Relaxed structures: P-4m2 InGaSb2(100) [zincblende (110)] on Cmce P(010)

1 cell of InGaSb2(100) on 2 of P(010), with [010] along [001]; the film is strained by +2.9% and +0.9% in the plane and −1.3% along its normal. The learned potential PET-MAD placed the film on the substrate, for up to three pairs of terminations. DFT then relaxed up to 6 Å on each side of the interface, with the rest of the substrate held and the rest of the film rigid, and the same atoms of each slab alone.

The interface (5 Ga, 5 In, 40 P and 10 Sb atoms), relaxed in r2SCAN+rVV10:
60
Lattice="0 4.4837 0 -6.5743 0 0 0 0 60.48" pbc="T T F"
P -3.295 0.436 7.106
P -0.008 0.436 7.106
P -4.939 1.893 7.113
P -1.651 1.893 7.113
P -4.938 2.674 9.203
P -1.651 2.674 9.203
P -3.296 4.137 9.198
P -0.009 4.137 9.198
P -4.931 0.387 12.418
P -1.644 0.387 12.418
P -3.287 1.855 12.418
P 0 1.855 12.418
P -3.287 2.629 14.529
P 0 2.629 14.529
P -4.931 4.097 14.529
P -1.644 4.097 14.529
P -3.287 0.387 17.748
P 0 0.387 17.748
P -4.931 1.855 17.748
P -1.644 1.855 17.748
P -4.931 2.629 19.859
P -1.644 2.629 19.859
P -3.287 4.097 19.859
P 0 4.097 19.859
P -4.931 0.387 23.078
P -1.644 0.387 23.078
P -3.287 1.855 23.078
P 0 1.855 23.078
P -3.287 2.629 25.189
P 0 2.629 25.189
P -4.931 4.097 25.189
P -1.644 4.097 25.189
P -3.25 0.515 28.287
P -6.539 0.497 28.401
P -4.905 1.985 28.388
P -1.604 1.972 28.432
P -3.26 4.265 30.416
P -4.877 2.749 30.523
P -6.527 4.234 30.53
P -1.625 2.78 30.557
Sb -3.93 0.133 33.421
In -2.291 2.372 33.762
Sb -0.167 2.343 35.609
Ga -5.224 0.101 35.73
In -1.964 2.333 37.828
Sb -3.702 0.091 37.91
Ga -5.275 0.087 40.062
Sb -0.213 2.329 40.064
Sb -3.726 0.087 42.255
In -1.994 2.328 42.257
Ga -5.275 0.087 44.448
Sb -0.213 2.329 44.449
Sb -3.726 0.087 46.64
In -1.994 2.328 46.643
Ga -5.275 0.087 48.833
Sb -0.213 2.329 48.835
Sb -3.665 0.088 50.976
In -1.921 2.33 51.128
Ga -5.704 0.082 52.646
Sb -0.323 2.323 53.492

The strained slab of P-4m2 InGaSb2(100) [zincblende (110)] alone (5 Ga, 5 In and 10 Sb atoms), relaxed in r2SCAN+rVV10:
20
Lattice="0 4.4837 0 -6.5743 0 0 0 0 33.6" pbc="T T F"
Sb -3.917 0.063 6.709
In -2.428 2.305 7.44
Ga -5.22 0.065 9.035
Sb -0.164 2.306 9.061
Sb -3.72 0.066 11.273
In -1.975 2.308 11.267
Ga -5.264 0.066 13.463
Sb -0.202 2.308 13.464
Sb -3.715 0.066 15.655
In -1.982 2.307 15.658
Ga -5.264 0.066 17.848
Sb -0.202 2.308 17.85
Sb -3.715 0.066 20.041
In -1.982 2.307 20.044
Ga -5.264 0.066 22.234
Sb -0.202 2.308 22.236
Sb -3.654 0.066 24.376
In -1.91 2.309 24.528
Ga -5.693 0.06 26.047
Sb -0.311 2.301 26.892

The interface (5 Ga, 5 In, 40 P and 10 Sb atoms), relaxed in r2SCAN+rVV10:
60
Lattice="0 4.4837 0 -6.5743 0 0 0 0 60.48" pbc="T T F"
P -3.295 0.436 7.287
P -0.008 0.436 7.287
P -4.939 1.893 7.294
P -1.651 1.893 7.294
P -4.938 2.674 9.384
P -1.651 2.674 9.384
P -3.296 4.137 9.379
P -0.009 4.137 9.379
P -4.931 0.387 12.599
P -1.644 0.387 12.599
P -3.287 1.855 12.599
P 0 1.855 12.599
P -3.287 2.629 14.71
P 0 2.629 14.71
P -4.931 4.097 14.71
P -1.644 4.097 14.71
P -3.287 0.387 17.929
P 0 0.387 17.929
P -4.931 1.855 17.929
P -1.644 1.855 17.929
P -4.931 2.629 20.04
P -1.644 2.629 20.04
P -3.287 4.097 20.04
P 0 4.097 20.04
P -4.931 0.387 23.259
P -1.644 0.387 23.259
P -3.287 1.855 23.259
P 0 1.855 23.259
P -3.287 2.629 25.37
P 0 2.629 25.37
P -4.931 4.097 25.37
P -1.644 4.097 25.37
P -6.477 0.414 28.464
P -3.186 0.399 28.561
P -4.826 1.876 28.567
P -1.552 1.883 28.553
P -6.472 4.146 30.583
P -4.846 2.657 30.688
P -1.529 2.651 30.679
P -3.187 4.12 30.68
Sb -0.513 0.068 33.729
Ga -5.84 2.306 34.481
In -2.079 0.055 36.099
Sb -3.814 2.295 36.192
Sb -0.335 0.041 38.341
Ga -5.388 2.283 38.374
In -2.096 0.039 40.555
Sb -3.828 2.282 40.553
Sb -0.315 0.039 42.747
Ga -5.377 2.281 42.746
In -2.096 0.039 44.941
Sb -3.828 2.282 44.938
Sb -0.315 0.039 47.133
Ga -5.377 2.281 47.131
In -2.096 0.039 49.327
Sb -3.828 2.282 49.324
Sb -0.265 0.036 51.514
Ga -5.334 2.278 51.563
In -2.543 0.032 53.128
Sb -4.009 2.273 53.885

The strained slab of P-4m2 InGaSb2(100) [zincblende (110)] alone (5 Ga, 5 In and 10 Sb atoms), relaxed in r2SCAN+rVV10:
20
Lattice="0 4.4837 0 -6.5743 0 0 0 0 33.6" pbc="T T F"
Sb -0.25 4.476 6.703
Ga -5.638 2.236 7.561
In -1.868 0.001 9.052
Sb -3.605 2.242 9.239
Sb -0.153 0 11.34
Ga -5.205 2.241 11.399
Sb -3.632 2.24 13.565
In -1.899 4.481 13.568
Ga -5.18 2.24 15.758
Sb -0.118 4.482 15.76
Sb -3.632 2.24 17.951
In -1.899 4.481 17.953
Ga -5.18 2.24 20.144
Sb -0.118 4.482 20.145
Sb -3.632 2.24 22.336
In -1.899 4.481 22.339
Sb -0.068 4.479 24.527
Ga -5.137 2.237 24.576
In -2.346 4.475 26.141
Sb -3.813 2.232 26.897
